Relaxed structures from a DFT study of Au on Sn's site in Zn2SnO4 (P4122)

They can include metastable forms and reference structures, such as a clean host or a free molecule. Learned potentials proposed many of the starting structures, and made any amorphous part.

A periodic cell (AuO64Sn15Zn32, charge -1), relaxed in r2SCAN:
112
Lattice="6.133 6.133 -8.6148 6.133 -6.133 -8.6148 -6.133 6.133 -8.6148" pbc="T T T"
O 6.096 4.584 -23.666
Zn 4.784 6.148 -23.695
O 4.585 3.248 -21.659
O 4.577 6.09 -21.596
Zn 6.128 4.749 -21.531
O 7.696 3.203 -21.432
O 2.942 4.551 -19.491
Sn 7.543 3.065 -19.365
O 6.167 4.562 -19.399
O 6.158 1.571 -19.325
O 9.037 1.575 -19.291
O 2.932 7.715 -19.294
Zn 4.539 4.548 -18.279
O 1.597 2.904 -17.359
O 7.687 0.068 -17.272
Zn 0.03 1.376 -17.252
O 7.699 2.916 -17.301
O 1.576 6.191 -17.281
O 1.587 9.075 -17.318
O 10.712 0.067 -17.181
Zn 6.103 1.376 -17.193
Sn 9.201 1.433 -17.227
Au 3.066 1.451 -17.224
O 4.555 6.192 -17.17
Sn 3.065 7.578 -17.227
O 4.536 0.062 -17.122
O 4.533 2.905 -17.096
Zn 1.592 4.547 -16.173
Zn 7.672 4.565 -16.137
O 9.359 1.574 -15.162
O 3.199 7.717 -15.16
O -0.026 1.572 -15.126
O 6.098 1.569 -15.115
Sn -1.411 3.064 -15.089
O -0.036 4.561 -15.054
Zn -1.351 6.131 -15.098
Zn 4.753 6.124 -15.069
O -0.052 7.714 -15.146
Sn -1.42 9.224 -15.102
O 3.184 -1.573 -14.953
O 9.351 -1.551 -15.014
O 6.03 -1.52 -15.037
Zn 4.67 0.053 -15.013
Sn 4.665 3.029 -15.005
O 6.037 4.544 -15.042
O 3.189 4.553 -14.963
O 3.332 1.554 -14.676
Zn 7.703 1.567 -14.004
Zn 1.557 7.702 -13.998
Zn 1.563 1.563 -13.939
O 4.533 -2.936 -13
O -1.565 3.201 -13.022
O -1.542 6.051 -13.026
O 4.547 6.101 -12.977
O 7.655 -2.835 -12.927
Sn 3.061 -1.437 -12.88
Zn 6.142 -1.365 -12.922
Sn 9.205 -1.414 -12.943
O 7.717 -0.033 -12.861
O 4.611 3.297 -12.909
Zn 0.003 4.748 -12.922
Sn 3.061 4.718 -12.898
Zn 6.122 4.768 -12.918
O 1.555 6.09 -12.858
O 1.542 -0.081 -12.809
O 4.593 -0.11 -12.847
O 1.546 3.248 -12.79
O 7.73 3.198 -12.837
Zn -1.566 7.695 -11.894
Zn -1.559 1.568 -11.839
Zn 4.565 1.585 -11.85
Zn 4.562 7.7 -11.833
O -3.339 7.688 -11.165
O -3.186 4.558 -10.887
Sn 7.591 -3.102 -10.833
O 2.913 -1.592 -10.814
O 6.225 -1.587 -10.796
Zn 7.512 -0.011 -10.767
Sn 7.578 3.082 -10.772
O 0.036 4.583 -10.787
O 2.915 4.579 -10.825
O 6.234 4.609 -10.801
Zn 1.346 6.147 -10.759
O 6.165 -4.565 -10.719
Zn 1.351 -0.002 -10.736
O 0.05 1.579 -10.69
O 2.913 1.595 -10.673
O 6.204 1.579 -10.711
Sn 1.417 3.089 -10.732
Zn 4.593 -1.568 -9.699
Zn -1.597 4.606 -9.672
Zn 4.593 4.585 -9.706
O 1.574 2.932 -8.674
O -4.535 6.198 -8.719
O 1.563 0.066 -8.646
O 4.568 0.066 -8.574
Zn -0.008 1.381 -8.593
Sn 3.066 1.439 -8.61
Zn 6.14 1.38 -8.627
O 4.562 -3.213 -8.535
O -1.59 2.943 -8.516
O 4.558 2.931 -8.547
Zn -4.539 4.609 -7.553
Zn 1.538 4.586 -7.515
O -0.072 1.581 -6.51
O 3.222 1.595 -6.547
O 3.218 -1.593 -6.408
Sn -1.446 3.085 -6.447
Zn 1.57 1.587 -5.371
O 1.539 -0.109 -4.378
Sn 3.073 -1.436 -4.343
Zn 1.456 0.051 -2.209

A periodic cell (AuO64Sn15Zn32, charge +1), relaxed in r2SCAN:
112
Lattice="6.133 6.133 -8.6148 6.133 -6.133 -8.6148 -6.133 6.133 -8.6148" pbc="T T T"
O 6.079 4.574 -23.65
Zn 4.746 6.131 -23.688
O 4.561 3.203 -21.625
O 4.564 6.07 -21.588
O 7.71 3.207 -21.455
Zn 6.136 4.761 -21.54
Zn 4.572 7.69 -20.458
O 2.924 4.538 -19.466
Sn 7.571 3.066 -19.386
O 6.194 4.565 -19.437
O 2.931 1.547 -19.254
O 6.195 1.564 -19.319
O 9.061 1.575 -19.299
O 2.921 7.709 -19.302
Zn 4.57 4.608 -18.338
O 1.609 0.106 -17.289
O 7.694 0.054 -17.279
O 1.598 2.918 -17.311
O 7.701 2.924 -17.312
O 1.571 6.194 -17.286
O 1.578 9.073 -17.321
O 4.519 0.103 -17.174
O 10.701 0.054 -17.182
Zn 6.148 1.372 -17.231
Sn 9.197 1.431 -17.232
Au 3.065 1.494 -17.228
O 4.534 2.914 -17.157
O 4.558 6.192 -17.179
Sn 3.065 7.582 -17.233
Zn 1.562 4.609 -16.128
O 3.199 1.548 -15.208
O 9.336 1.575 -15.165
O 3.208 7.709 -15.163
Zn 4.76 -0.012 -15.064
O -0.064 1.565 -15.145
O 6.065 1.559 -15.141
Sn -1.439 3.067 -15.079
Sn 4.71 3.065 -15.065
Zn -1.384 6.138 -15.079
Zn 4.746 6.138 -15.078
O -0.056 7.696 -15.134
Sn -1.427 9.197 -15.087
O 3.21 -1.574 -14.997
O 9.344 -1.581 -14.992
O 3.208 4.538 -14.997
O -0.062 4.567 -15.027
O 6.069 4.568 -15.037
Zn 1.521 1.561 -13.995
Zn 7.691 1.551 -14.002
Zn 1.559 7.692 -14.004
O 4.568 -2.925 -13.004
O 4.559 -0.051 -12.983
O -1.579 3.205 -13.009
O 4.545 3.188 -13.017
O -1.575 6.076 -12.969
O 4.565 6.066 -12.978
Sn 3.07 -1.439 -12.927
Zn 6.128 -1.371 -12.923
Sn 9.201 -1.441 -12.924
O 1.572 -0.056 -12.88
O 7.698 -0.07 -12.872
Sn 3.065 4.691 -12.922
Zn -0.006 4.762 -12.922
Zn 6.133 4.766 -12.922
O 1.567 6.07 -12.876
O 7.72 -2.943 -12.837
O 1.57 3.205 -12.843
O 7.695 3.209 -12.847
Zn -1.523 7.694 -11.856
Zn 4.568 1.555 -11.833
Zn 4.574 7.684 -11.845
O 2.925 -1.576 -10.859
O -3.214 4.56 -10.853
O 2.919 4.554 -10.857
Sn 7.554 -3.063 -10.789
O 6.192 -1.566 -10.811
Zn 1.381 0.004 -10.771
Zn 7.511 0.004 -10.772
Sn 1.425 3.068 -10.767
Sn 7.561 3.065 -10.776
O 0.05 4.575 -10.814
O 6.194 4.574 -10.814
Zn 1.386 6.13 -10.774
O 6.201 -4.572 -10.706
O 0.055 1.563 -10.713
O 2.921 1.578 -10.687
O 6.19 1.564 -10.714
Zn 4.561 -1.553 -9.692
Zn -1.58 4.568 -9.706
Zn 4.563 4.564 -9.698
O 1.569 0.059 -8.671
O 1.574 2.924 -8.7
Zn 6.111 -4.759 -8.62
O 4.562 0.057 -8.564
Zn 0.002 1.368 -8.614
Sn 3.069 1.438 -8.616
Zn 6.128 1.371 -8.617
O 4.562 -3.211 -8.537
O -1.581 2.94 -8.528
O 4.558 2.926 -8.537
Zn 1.568 -1.55 -7.542
Zn -4.556 4.571 -7.53
Zn 1.568 4.561 -7.538
O -0.061 1.564 -6.519
O 3.208 1.576 -6.547
Sn -1.432 3.066 -6.459
O 3.206 -1.576 -6.377
O -0.062 4.571 -6.42
Zn 1.562 1.554 -5.402
Sn 3.062 -1.44 -4.309
O 1.571 -0.052 -4.251
Zn 1.377 -0.011 -2.168

A periodic cell (AuO64Sn15Zn32, charge -3), relaxed in r2SCAN:
112
Lattice="6.133 6.133 -8.6148 6.133 -6.133 -8.6148 -6.133 6.133 -8.6148" pbc="T T T"
Zn 4.756 6.147 -23.692
O 6.061 4.563 -23.602
O 4.554 3.222 -21.621
O 4.551 6.07 -21.579
Zn 6.133 4.772 -21.532
O 7.72 3.215 -21.445
Zn 4.563 7.692 -20.459
O 2.924 4.598 -19.454
O 6.22 4.604 -19.46
O 6.282 1.584 -19.403
Sn 7.592 3.096 -19.367
O 9.094 1.602 -19.306
O 2.921 7.683 -19.294
Zn 4.582 4.565 -18.305
Au 3.681 0.798 -18.117
O 7.764 0.102 -17.293
O 1.405 3.038 -17.31
O 7.784 2.955 -17.318
O 1.539 6.209 -17.27
O 1.559 9.021 -17.317
Zn 6.128 1.433 -17.196
Sn 9.27 1.466 -17.242
O 4.858 3.078 -17.157
O 4.563 6.21 -17.18
Sn 3.053 7.557 -17.219
O 10.737 0.087 -17.146
Zn 0.283 1.389 -17.081
Zn 1.537 4.556 -16.166
Zn 7.631 4.557 -16.134
O 9.356 1.585 -15.155
Sn 4.61 3.034 -15.183
O 3.201 7.716 -15.154
O 6.085 1.589 -15.102
Sn -1.432 3.08 -15.071
Zn -1.403 6.144 -15.065
Zn 4.761 6.123 -15.077
O -0.078 7.714 -15.11
Sn -1.455 9.219 -15.063
O 9.319 -1.563 -14.984
Zn 4.636 0.081 -15.049
O -0.062 1.579 -15.049
O 3.259 1.553 -15.024
O -0.078 4.598 -14.994
O 3.174 4.598 -15.002
O 6.04 4.563 -14.999
O 6.097 -1.594 -14.949
Zn 1.638 1.568 -14.032
Zn 7.682 1.562 -14.025
Zn 1.562 7.708 -13.991
O 4.527 -2.934 -13.008
O -1.581 3.202 -13.005
O 4.543 3.228 -13.029
Zn 6.106 4.694 -12.962
O -1.578 6.063 -12.991
O 4.553 6.087 -12.984
Sn 3.065 -1.434 -12.921
Zn 6.136 -1.364 -12.92
Sn 9.174 -1.443 -12.901
O 1.572 -0.052 -12.855
O 4.564 -0.072 -12.936
O 7.713 -0.029 -12.862
Sn 3.075 4.699 -12.937
Zn 0.003 4.768 -12.922
O 1.577 6.082 -12.873
O 7.654 -2.864 -12.837
O 1.579 3.22 -12.828
O 7.711 3.176 -12.846
Zn 4.569 1.595 -11.896
Zn -1.526 7.694 -11.859
O -3.393 7.778 -11.097
O -3.181 4.426 -10.887
O 6.143 4.514 -10.887
O 0.089 4.568 -10.851
O 2.944 -1.55 -10.843
O 6.167 -1.515 -10.842
Zn 1.391 0.025 -10.771
Zn 7.508 0.007 -10.767
Sn 1.458 3.08 -10.772
Sn 7.553 3.057 -10.774
O 2.947 4.572 -10.849
Zn 1.405 6.149 -10.751
O 6.135 -4.531 -10.713
Sn 7.535 -3.043 -10.689
O 0.064 1.588 -10.714
O 2.937 1.593 -10.668
O 6.169 1.566 -10.721
Zn 4.595 -1.543 -9.674
Zn -1.525 4.496 -9.715
Zn 4.608 4.628 -9.669
O -4.754 5.987 -8.778
O 1.563 0.074 -8.657
O 1.568 2.957 -8.697
Zn -0.009 1.38 -8.607
Zn 6.122 1.396 -8.61
Sn 3.048 1.464 -8.591
O 4.545 -3.143 -8.5
O 4.548 0.09 -8.542
O -1.574 2.883 -8.525
O 4.543 2.947 -8.515
O -1.174 5.864 -8.338
Zn -4.584 4.589 -7.553
Zn 1.504 4.647 -7.529
O -0.058 1.571 -6.499
O 3.179 1.598 -6.522
Sn -1.43 3.087 -6.459
O 3.182 -1.57 -6.371
O -2.963 4.517 -6.361
Zn 1.533 1.579 -5.294
Sn 3.047 -1.444 -4.301
O 1.522 -0.109 -4.276
Zn -1.544 1.565 -3.239
Zn 1.271 0.021 -2.134

A periodic cell (AuO64Sn15Zn32, charge -2, atomic moments summing to 0.9 μB), relaxed in r2SCAN:
112
Lattice="6.133 6.133 -8.6148 6.133 -6.133 -8.6148 -6.133 6.133 -8.6148" pbc="T T T"
Zn 4.763 6.157 -23.688
O 6.085 4.583 -23.641
O 4.564 3.237 -21.633
O 4.562 6.078 -21.584
Zn 6.133 4.771 -21.536
O 7.694 3.193 -21.436
O 2.919 4.604 -19.46
O 6.204 1.546 -19.351
Sn 7.552 3.063 -19.363
O 6.199 4.578 -19.446
O 9.06 1.58 -19.308
O 2.933 7.711 -19.293
Zn 4.567 4.543 -18.301
Au 3.512 0.94 -17.861
O 7.79 0.071 -17.286
Sn 9.282 1.456 -17.25
O 7.76 2.925 -17.312
O 1.407 3.038 -17.324
O 1.542 6.222 -17.279
O 1.577 9.053 -17.315
O 10.792 0.101 -17.17
O 4.772 2.955 -17.204
O 4.56 6.188 -17.185
Sn 3.061 7.559 -17.221
Zn 0.263 1.399 -17.122
Zn 6.19 1.375 -17.143
Zn 1.529 4.565 -16.178
Zn 7.654 4.557 -16.143
O 9.363 1.584 -15.163
Sn 4.601 3.016 -15.181
O 3.201 7.703 -15.156
O -0.047 1.578 -15.085
O 6.088 1.586 -15.089
Sn -1.42 3.082 -15.079
Zn 4.755 6.11 -15.083
Zn -1.395 6.157 -15.071
O -0.071 7.722 -15.123
Sn -1.438 9.23 -15.078
O 9.34 -1.552 -14.99
Zn 4.663 0.064 -14.991
O 3.255 1.53 -15.015
O 6.027 4.533 -15.048
O -0.078 4.605 -14.997
O 3.172 4.573 -15.014
O 6.098 -1.602 -14.948
Zn 1.628 1.56 -14.018
Zn 7.696 1.572 -14.014
Zn 1.561 7.692 -14
O 4.521 -2.948 -13.004
O -1.576 3.208 -13.011
O 4.549 3.222 -13.031
Zn 6.112 4.671 -12.986
O -1.575 6.084 -12.979
O 4.562 6.065 -12.989
Sn 3.055 -1.455 -12.904
Zn 6.135 -1.366 -12.919
Sn 9.183 -1.429 -12.909
O 1.566 -0.066 -12.85
O 4.554 -0.085 -12.913
O 7.713 -0.027 -12.867
Sn 3.071 4.689 -12.942
Zn 0.002 4.769 -12.922
O 1.576 6.076 -12.869
O 7.669 -2.867 -12.841
O 1.573 3.216 -12.825
O 7.724 3.199 -12.836
Zn 4.576 1.592 -11.88
Zn -1.56 7.722 -11.869
Zn 4.561 7.678 -11.862
Zn -1.559 1.565 -11.844
O -3.378 7.799 -11.029
O -3.155 4.499 -10.872
O 6.169 4.544 -10.87
O 2.946 4.561 -10.854
O 2.915 -1.58 -10.835
O 6.156 -1.493 -10.846
Zn 1.381 0.004 -10.764
Zn 7.51 0.03 -10.777
Sn 1.451 3.072 -10.768
Sn 7.58 3.084 -10.764
O 0.079 4.569 -10.837
Zn 1.401 6.137 -10.755
O 6.126 -4.522 -10.721
Sn 7.513 -3.01 -10.704
O 0.066 1.577 -10.711
O 2.934 1.586 -10.672
O 6.187 1.596 -10.722
Zn 4.574 -1.535 -9.684
Zn -1.517 4.512 -9.682
Zn 4.596 4.619 -9.683
O -4.585 6.048 -8.827
O 1.568 0.068 -8.657
O 1.57 2.95 -8.694
Zn -0.007 1.368 -8.61
Zn 6.125 1.406 -8.622
Sn 3.051 1.462 -8.598
O 4.539 -3.144 -8.512
O 4.553 0.094 -8.55
O -1.569 2.882 -8.519
O 4.547 2.954 -8.527
O -1.229 5.893 -8.313
Zn -4.552 4.599 -7.558
Zn 1.523 4.616 -7.517
O -0.066 1.557 -6.507
O 3.19 1.609 -6.53
Sn -1.434 3.073 -6.455
O 3.192 -1.568 -6.374
O -2.957 4.516 -6.348
Zn 1.535 1.593 -5.333
Sn 3.061 -1.432 -4.307
O 1.527 -0.098 -4.301
Zn 1.248 0.054 -2.23

A periodic cell (AuO64Sn15Zn32, atomic moments summing to 0.9 μB), relaxed in r2SCAN:
112
Lattice="6.133 6.133 -8.6148 6.133 -6.133 -8.6148 -6.133 6.133 -8.6148" pbc="T T T"
O 6.088 4.58 -23.656
Zn 4.765 6.141 -23.69
O 4.572 3.223 -21.638
O 4.571 6.081 -21.591
Zn 6.133 4.758 -21.537
O 7.705 3.207 -21.443
O 2.931 4.548 -19.477
Sn 7.558 3.066 -19.373
O 6.184 4.566 -19.422
O 6.181 1.568 -19.324
O 9.053 1.578 -19.295
O 2.929 7.715 -19.297
Zn 4.558 4.58 -18.311
O 1.601 0.083 -17.311
O 7.693 0.062 -17.276
O 1.59 2.914 -17.326
O 7.704 2.922 -17.305
O 1.574 6.192 -17.281
O 1.585 9.075 -17.317
O 10.706 0.061 -17.179
Zn 6.126 1.374 -17.219
Sn 9.2 1.432 -17.229
Au 3.067 1.475 -17.226
O 4.559 6.192 -17.174
Sn 3.067 7.577 -17.228
O 4.532 0.082 -17.145
O 4.543 2.915 -17.131
Zn 1.577 4.579 -16.145
Zn 7.687 4.572 -16.145
O 9.347 1.577 -15.162
O 3.205 7.715 -15.159
O -0.048 1.568 -15.132
O 6.081 1.564 -15.128
Sn -1.424 3.066 -15.083
Zn -1.365 6.136 -15.085
Zn 4.75 6.131 -15.074
O -0.053 7.706 -15.139
Sn -1.422 9.213 -15.09
O 3.198 -1.577 -14.975
O 9.347 -1.567 -15.001
O 6.055 -1.544 -15.031
Zn 4.715 0.02 -15.042
O 3.252 1.557 -14.973
Sn 4.692 3.048 -15.044
O 3.203 4.548 -14.977
O -0.05 4.565 -15.035
O 6.057 4.558 -15.032
Zn 1.545 1.561 -13.969
Zn 7.696 1.559 -14.005
Zn 1.559 7.697 -14.001
O 4.553 -2.927 -13
O -1.572 3.207 -13.013
O 4.571 3.232 -12.97
O -1.558 6.068 -12.996
O 4.56 6.081 -12.975
O 7.696 -2.902 -12.873
Sn 3.065 -1.434 -12.905
Zn 6.137 -1.367 -12.923
Sn 9.204 -1.427 -12.932
O 4.573 -0.072 -12.928
O 7.707 -0.052 -12.867
Sn 3.062 4.707 -12.907
Zn 0.001 4.758 -12.92
Zn 6.131 4.766 -12.919
O 1.563 6.082 -12.865
O 1.559 -0.066 -12.844
O 1.562 3.223 -12.818
O 7.714 3.205 -12.842
Zn -1.545 7.694 -11.87
Zn -1.558 1.564 -11.841
Zn 4.572 1.566 -11.831
O -3.197 4.556 -10.866
O -3.252 7.688 -10.866
Sn 7.576 -3.084 -10.8
O 2.922 -1.583 -10.837
O 6.21 -1.575 -10.809
Zn 1.367 0.003 -10.756
Zn 7.518 -0.003 -10.767
Sn 1.424 3.08 -10.751
Sn 7.57 3.074 -10.773
O 0.046 4.58 -10.801
O 2.92 4.567 -10.839
O 6.212 4.589 -10.811
Zn 1.368 6.142 -10.766
O 6.187 -4.569 -10.713
O 0.055 1.574 -10.703
O 2.919 1.587 -10.679
O 6.2 1.57 -10.71
Zn 4.581 -1.561 -9.696
Zn -1.583 4.595 -9.684
Zn 4.58 4.578 -9.699
O 1.566 0.06 -8.659
O 1.576 2.93 -8.686
Zn 6.139 -4.76 -8.622
O 4.567 0.059 -8.567
Zn -0.003 1.374 -8.609
Sn 3.067 1.435 -8.614
Zn 6.136 1.373 -8.619
O 4.563 -3.21 -8.536
O -1.584 2.942 -8.525
O 4.558 2.929 -8.54
Zn -4.549 4.595 -7.543
Zn 1.554 4.578 -7.527
O -0.066 1.57 -6.518
O 3.216 1.587 -6.548
Sn -1.436 3.074 -6.454
O 3.212 -1.584 -6.388
Zn 1.562 1.565 -5.398
Sn 3.068 -1.434 -4.32
O 1.561 -0.07 -4.298
Zn -1.561 1.56 -3.222
Zn 1.417 0.019 -2.183

A periodic cell (AuO64Sn15Zn32, charge +1), relaxed in HSE06:
112
Lattice="6.133 6.133 -8.6148 6.133 -6.133 -8.6148 -6.133 6.133 -8.6148" pbc="T T T"
Zn 4.738 6.13 -23.69
O 4.551 3.196 -21.629
O 4.559 6.054 -21.586
Zn 6.136 4.747 -21.541
O 7.72 3.202 -21.444
Zn 4.575 7.686 -20.464
O 2.925 4.528 -19.481
Sn 7.579 3.067 -19.384
O 6.206 4.556 -19.432
O 6.212 1.571 -19.321
O 9.065 1.584 -19.29
O 2.924 7.72 -19.293
O 2.937 1.558 -19.221
Zn 4.57 4.618 -18.342
O 1.634 0.136 -17.286
O 7.7 0.07 -17.278
O 1.622 2.905 -17.314
O 7.712 2.926 -17.323
O 1.577 6.209 -17.281
O 1.59 9.082 -17.325
O 4.497 0.134 -17.179
O 10.696 0.069 -17.186
Zn 6.151 1.386 -17.229
Sn 9.198 1.436 -17.231
Au 3.068 1.506 -17.227
O 4.51 2.907 -17.151
O 4.553 6.209 -17.184
Sn 3.065 7.585 -17.232
Zn 1.561 4.617 -16.123
O 3.193 1.559 -15.237
O 9.331 1.584 -15.173
O 3.206 7.72 -15.172
Zn 4.749 -0.007 -15.064
O -0.081 1.572 -15.143
O 6.05 1.569 -15.137
Sn -1.448 3.068 -15.08
Sn 4.702 3.068 -15.07
Zn -1.389 6.135 -15.079
Zn 4.744 6.138 -15.079
O -0.071 7.705 -15.128
Sn -1.433 9.201 -15.08
O 3.213 -1.582 -14.98
O 9.34 -1.59 -14.984
O 3.206 4.529 -14.984
O -0.075 4.556 -15.033
O 6.054 4.557 -15.045
O -0.065 10.701 -15.041
Zn 1.508 1.55 -13.993
Zn 7.687 1.549 -13.998
Zn 1.555 7.686 -14.001
O 4.558 -2.926 -13.016
O 4.554 -0.068 -12.98
O -1.589 3.202 -13.02
O 4.531 3.182 -13.027
O 4.561 6.048 -12.975
O -1.578 6.06 -12.967
Sn 3.066 -1.444 -12.919
Zn 6.129 -1.382 -12.924
Sn 9.202 -1.446 -12.929
O 1.576 -0.073 -12.882
O 7.703 -0.085 -12.874
Zn -0.005 4.747 -12.923
Sn 3.061 4.687 -12.922
Zn 6.135 4.753 -12.925
O 1.571 6.054 -12.878
O 7.733 -2.951 -12.822
O 1.58 3.197 -12.834
O 7.706 3.207 -12.833
Zn -1.511 7.682 -11.855
Zn 4.577 7.682 -11.851
Zn 4.571 1.546 -11.832
O 2.929 -1.585 -10.863
O 2.923 4.543 -10.866
O -3.216 4.552 -10.869
Sn 7.561 -3.065 -10.781
O 6.209 -1.576 -10.804
Zn 1.386 0.003 -10.77
Zn 7.518 0.005 -10.77
Sn 1.43 3.066 -10.767
Sn 7.565 3.063 -10.771
O 0.063 4.567 -10.809
O 6.207 4.567 -10.81
Zn 1.393 6.129 -10.774
O 6.214 -4.564 -10.712
O 0.068 1.571 -10.721
O 2.923 1.586 -10.677
O 6.203 1.571 -10.717
Zn 4.569 -1.548 -9.686
Zn -1.583 4.575 -9.715
Zn 4.569 4.568 -9.692
O 1.572 0.074 -8.669
O 1.583 2.928 -8.71
Zn 6.111 -4.747 -8.621
O 4.558 0.075 -8.566
Zn 0.001 1.383 -8.618
Sn 3.064 1.441 -8.618
Zn 6.13 1.384 -8.616
O 4.552 -3.208 -8.527
O -1.593 2.949 -8.524
O 4.547 2.928 -8.524
Zn 1.561 -1.549 -7.549
Zn -4.552 4.577 -7.52
Zn 1.561 4.569 -7.542
O 3.209 1.586 -6.559
O -0.073 1.571 -6.518
Sn -1.435 3.063 -6.463
O 3.201 -1.585 -6.372
O -0.077 4.567 -6.425
Zn 1.56 1.547 -5.404
Sn 3.064 -1.444 -4.316
O 1.577 -0.067 -4.255
Zn 1.382 -0.008 -2.17

A periodic cell (AuO64Sn15Zn32, net moment 1 μB), relaxed in HSE06:
112
Lattice="6.133 6.133 -8.6148 6.133 -6.133 -8.6148 -6.133 6.133 -8.6148" pbc="T T T"
Zn 4.758 6.14 -23.691
O 4.563 3.216 -21.646
O 4.564 6.065 -21.588
Zn 6.132 4.745 -21.536
O 7.714 3.203 -21.432
O 2.933 4.541 -19.487
Sn 7.566 3.064 -19.372
O 6.198 4.557 -19.415
O 6.193 1.574 -19.326
O 9.056 1.584 -19.285
O 2.931 7.723 -19.287
Zn 4.561 4.58 -18.31
O 1.627 0.111 -17.305
O 7.699 0.078 -17.273
O 1.616 2.901 -17.334
O 7.711 2.927 -17.314
O 1.581 6.205 -17.277
O 1.594 9.082 -17.324
O 4.508 0.109 -17.152
O 10.701 0.078 -17.183
Zn 6.126 1.385 -17.215
Sn 9.2 1.441 -17.228
Au 3.069 1.488 -17.224
O 4.553 6.206 -17.179
Sn 3.067 7.585 -17.228
O 4.519 2.902 -17.124
Zn 1.575 4.579 -16.146
Zn 7.683 4.579 -16.149
O 9.344 1.583 -15.171
O 3.202 7.723 -15.169
O -0.06 1.574 -15.131
O 6.069 1.573 -15.121
Sn -1.432 3.063 -15.084
Zn -1.373 6.135 -15.084
Zn 4.744 6.132 -15.074
O -0.066 7.714 -15.133
Sn -1.431 9.211 -15.09
O 3.198 -1.581 -14.963
O 6.041 -1.551 -15.034
O 9.342 -1.575 -14.991
Zn 4.711 0.022 -15.043
O 3.249 1.563 -15.001
Sn 4.683 3.047 -15.044
O 3.202 4.54 -14.967
O -0.063 4.556 -15.041
O 6.042 4.55 -15.038
O -0.059 10.705 -15.045
Zn 1.547 1.554 -13.973
Zn 7.693 1.555 -14
Zn 1.556 7.693 -13.997
O 4.546 -2.931 -13.009
O -1.58 3.203 -13.024
O 4.562 3.226 -12.98
O -1.565 6.051 -12.992
O 4.553 6.065 -12.972
O 7.703 -2.908 -12.863
Sn 3.068 -1.442 -12.905
Zn 6.137 -1.378 -12.923
Sn 9.204 -1.437 -12.932
O 4.567 -0.084 -12.927
O 7.714 -0.068 -12.869
Zn 0.002 4.744 -12.921
Sn 3.06 4.697 -12.906
Zn 6.13 4.755 -12.918
O 1.568 6.066 -12.868
O 1.565 -0.082 -12.849
O 1.57 3.215 -12.811
O 7.72 3.201 -12.832
Zn -1.547 7.687 -11.867
Zn -1.555 1.56 -11.845
Zn 4.576 1.561 -11.83
Zn 4.574 7.688 -11.841
O -3.197 4.553 -10.877
Sn 7.584 -3.082 -10.801
O 2.925 -1.592 -10.847
O 6.223 -1.582 -10.803
Zn 1.374 0.003 -10.757
Zn 7.523 -0.001 -10.767
Sn 1.433 3.078 -10.752
Sn 7.579 3.077 -10.772
O 0.061 4.572 -10.797
O 2.924 4.558 -10.849
O 6.225 4.582 -10.807
Zn 1.376 6.14 -10.765
O -3.249 7.697 -10.837
O 6.198 -4.559 -10.72
O 0.068 1.581 -10.708
O 2.923 1.594 -10.669
O 6.215 1.58 -10.713
Zn 4.584 -1.554 -9.692
Zn -1.582 4.6 -9.69
Zn 4.586 4.584 -9.697
O 1.572 0.077 -8.657
O 1.583 2.936 -8.696
Zn 6.141 -4.748 -8.626
O 4.561 0.077 -8.569
Zn -0.003 1.387 -8.608
Sn 3.066 1.446 -8.614
Zn 6.137 1.386 -8.619
O 4.556 -3.206 -8.528
O -1.592 2.949 -8.517
O 4.551 2.935 -8.53
Zn -4.549 4.601 -7.536
Zn 1.548 4.585 -7.529
O 3.212 1.594 -6.558
O -0.081 1.58 -6.513
Sn -1.445 3.077 -6.455
O 3.209 -1.592 -6.379
Zn 1.558 1.56 -5.397
Sn 3.066 -1.443 -4.321
O 1.567 -0.084 -4.3
Zn 1.422 0.022 -2.184
